Relaxed surfaces of Hf3Ir2In3 (P-62m)

Miller indices refer to the conventional cell with roughly a = 7.5 Å, c = 3.3 Å. A slab's termination, or an adsorbate's site, needn't be the most stable one. Unless it was free, the lattice is the bulk crystal's, which may come from another functional.

A (10-10) slab (12 Hf, 12 In and 8 Ir atoms), relaxed in RPBE:
32
Lattice="3.2835 0 0 0 15.2074 0 0 0 28.17" pbc="T T F"
In 1.642 9.403 7.41
Hf 0 12.031 7.983
In 1.642 14.65 8.688
In 1.642 6.615 8.77
Ir 1.642 3.847 9.62
Ir 1.642 11.363 9.85
Hf 0 1.719 10.255
Hf 0 9.059 10.385
Hf 0 5.235 11.194
Hf 0 13.098 11.324
Ir 1.642 0.059 11.86
Ir 1.642 7.484 11.871
In 1.642 2.898 12.578
In 1.642 10.503 12.604
Hf 0 0.574 14.085
In 1.642 5.503 14.085
Hf 0 8.138 14.085
In 1.642 13.172 14.085
In 1.642 2.898 15.592
In 1.642 10.503 15.566
Ir 1.642 0.059 16.31
Ir 1.642 7.484 16.299
Hf 0 13.098 16.846
Hf 0 5.235 16.976
Hf 0 9.059 17.785
Hf 0 1.719 17.915
Ir 1.642 11.363 18.32
Ir 1.642 3.847 18.55
In 1.642 6.615 19.4
In 1.642 14.65 19.482
Hf 0 12.031 20.187
In 1.642 9.403 20.76

A (10-10) slab with N added as an adsorbate (24 Hf, 24 In, 16 Ir and 1 N atoms), relaxed in RPBE with the first 36 atoms held:
65
Lattice="6.567 0 0 0 15.2074 0 0 0 28.17" pbc="T T F"
In 1.642 9.403 6.16
In 4.925 9.403 6.16
Hf 0 12.031 6.733
Hf 3.284 12.031 6.733
In 1.642 14.65 7.438
In 4.925 14.65 7.438
In 1.642 6.615 7.52
In 4.925 6.615 7.52
Ir 1.642 3.847 8.37
Ir 4.925 3.847 8.37
Ir 1.642 11.363 8.6
Ir 4.925 11.363 8.6
Hf 0 1.719 9.005
Hf 3.284 1.719 9.005
Hf 0 9.059 9.135
Hf 3.284 9.059 9.135
Hf 0 5.235 9.944
Hf 3.284 5.235 9.944
Hf 0 13.098 10.074
Hf 3.284 13.098 10.074
Ir 1.642 0.059 10.61
Ir 4.925 0.059 10.61
Ir 1.642 7.484 10.621
Ir 4.925 7.484 10.621
In 1.642 2.898 11.328
In 4.925 2.898 11.328
In 1.642 10.503 11.354
In 4.925 10.503 11.354
Hf 0 0.574 12.835
Hf 3.284 0.574 12.835
In 1.642 5.503 12.835
In 4.925 5.503 12.835
Hf 0 8.138 12.835
Hf 3.284 8.138 12.835
In 1.642 13.172 12.835
In 4.925 13.172 12.835
In 1.642 2.888 14.338
In 4.925 2.883 14.333
In 1.642 10.501 14.306
In 4.925 10.52 14.304
Ir 1.642 0.031 15.038
Ir 1.642 7.487 15.038
Ir 4.925 7.489 15.037
Ir 4.925 0.023 15.076
Hf 0.001 5.264 15.662
Hf 3.282 5.264 15.662
Hf 0.011 13.056 15.659
Hf 3.272 13.056 15.659
Hf 3.292 9.084 16.524
Hf 6.558 9.084 16.524
Hf 0.008 1.688 16.645
Hf 3.275 1.688 16.645
Ir 1.642 11.314 17.079
Ir 4.925 11.325 17.058
Ir 1.642 3.853 17.241
Ir 4.925 3.855 17.245
In 1.642 6.575 18.126
In 4.925 6.612 18.136
In 4.925 14.575 18.097
In 1.642 14.838 18.282
Hf 0.107 12.142 19.097
Hf 3.177 12.142 19.097
In 4.925 9.449 19.442
In 1.642 9.33 19.458
N 1.642 13.157 19.89

A (10-10) slab with N added as an adsorbate (24 Hf, 24 In, 16 Ir and 1 N atoms), relaxed in RPBE with the first 36 atoms held:
65
Lattice="6.567 0 0 0 15.2074 0 0 0 28.17" pbc="T T F"
In 1.642 9.403 6.16
In 4.925 9.403 6.16
Hf 0 12.031 6.733
Hf 3.284 12.031 6.733
In 1.642 14.65 7.438
In 4.925 14.65 7.438
In 1.642 6.615 7.52
In 4.925 6.615 7.52
Ir 1.642 3.847 8.37
Ir 4.925 3.847 8.37
Ir 1.642 11.363 8.6
Ir 4.925 11.363 8.6
Hf 0 1.719 9.005
Hf 3.284 1.719 9.005
Hf 0 9.059 9.135
Hf 3.284 9.059 9.135
Hf 0 5.235 9.944
Hf 3.284 5.235 9.944
Hf 0 13.098 10.074
Hf 3.284 13.098 10.074
Ir 1.642 0.059 10.61
Ir 4.925 0.059 10.61
Ir 1.642 7.484 10.621
Ir 4.925 7.484 10.621
In 1.642 2.898 11.328
In 4.925 2.898 11.328
In 1.642 10.503 11.354
In 4.925 10.503 11.354
Hf 0 0.574 12.835
Hf 3.284 0.574 12.835
In 1.642 5.503 12.835
In 4.925 5.503 12.835
Hf 0 8.138 12.835
Hf 3.284 8.138 12.835
In 1.642 13.172 12.835
In 4.925 13.172 12.835
In 1.642 2.878 14.336
In 1.642 10.532 14.311
In 4.925 10.519 14.293
In 4.925 2.896 14.398
Ir 4.925 0.029 15.027
Ir 1.642 7.523 15.013
Ir 4.925 7.496 15.047
Ir 1.642 0.06 15.076
Hf 3.286 13.111 15.572
Hf 6.565 13.111 15.572
Hf 0.026 5.26 15.737
Hf 3.258 5.26 15.737
Hf 3.286 9.109 16.493
Hf 6.564 9.109 16.493
Hf 0.017 1.743 16.774
Hf 3.267 1.743 16.774
Ir 1.642 11.357 17.095
Ir 4.925 11.38 17.063
Ir 4.925 3.946 17.311
Ir 1.642 4.175 17.522
N 1.642 2.16 17.918
In 1.642 6.803 18.096
In 1.642 14.429 18.102
In 4.925 6.659 18.158
In 4.925 14.599 18.183
Hf 3.296 11.984 18.967
Hf 6.555 11.984 18.967
In 4.925 9.379 19.533
In 1.642 9.401 19.587

A (10-10) slab with O added as an adsorbate (24 Hf, 24 In, 16 Ir and 1 O atoms), relaxed in RPBE with the first 36 atoms held:
65
Lattice="6.567 0 0 0 15.2074 0 0 0 28.17" pbc="T T F"
In 1.642 9.403 6.16
In 4.925 9.403 6.16
Hf 0 12.031 6.733
Hf 3.284 12.031 6.733
In 1.642 14.65 7.438
In 4.925 14.65 7.438
In 1.642 6.615 7.52
In 4.925 6.615 7.52
Ir 1.642 3.847 8.37
Ir 4.925 3.847 8.37
Ir 1.642 11.363 8.6
Ir 4.925 11.363 8.6
Hf 0 1.719 9.005
Hf 3.284 1.719 9.005
Hf 0 9.059 9.135
Hf 3.284 9.059 9.135
Hf 0 5.235 9.944
Hf 3.284 5.235 9.944
Hf 0 13.098 10.074
Hf 3.284 13.098 10.074
Ir 1.642 0.059 10.61
Ir 4.925 0.059 10.61
Ir 1.642 7.484 10.621
Ir 4.925 7.484 10.621
In 1.642 2.898 11.328
In 4.925 2.898 11.328
In 1.642 10.503 11.354
In 4.925 10.503 11.354
Hf 0 0.574 12.835
Hf 3.284 0.574 12.835
In 1.642 5.503 12.835
In 4.925 5.503 12.835
Hf 0 8.138 12.835
Hf 3.284 8.138 12.835
In 1.642 13.172 12.835
In 4.925 13.172 12.835
In 1.642 2.874 14.328
In 4.925 2.873 14.336
In 1.642 10.524 14.31
In 4.925 10.511 14.32
Ir 4.925 0.016 15.036
Ir 4.925 7.503 15.041
Ir 1.642 0.001 15.067
Ir 1.642 7.5 15.051
Hf 0.005 5.264 15.638
Hf 3.279 5.264 15.638
Hf 0.005 13.024 15.63
Hf 3.278 13.024 15.63
Hf 0.008 9.125 16.533
Hf 3.275 9.125 16.533
Hf 0.006 1.662 16.634
Hf 3.278 1.662 16.634
Ir 1.642 11.311 17.109
Ir 4.925 11.354 17.149
Ir 4.925 3.822 17.196
Ir 1.642 3.862 17.229
In 4.925 14.588 17.98
In 4.925 6.495 18.103
In 1.642 6.621 18.132
In 1.642 14.539 18.191
Hf 3.369 12.021 19.189
Hf 6.482 12.021 19.189
In 4.925 9.131 19.485
In 1.642 9.377 19.546
O 4.925 12.341 20.387
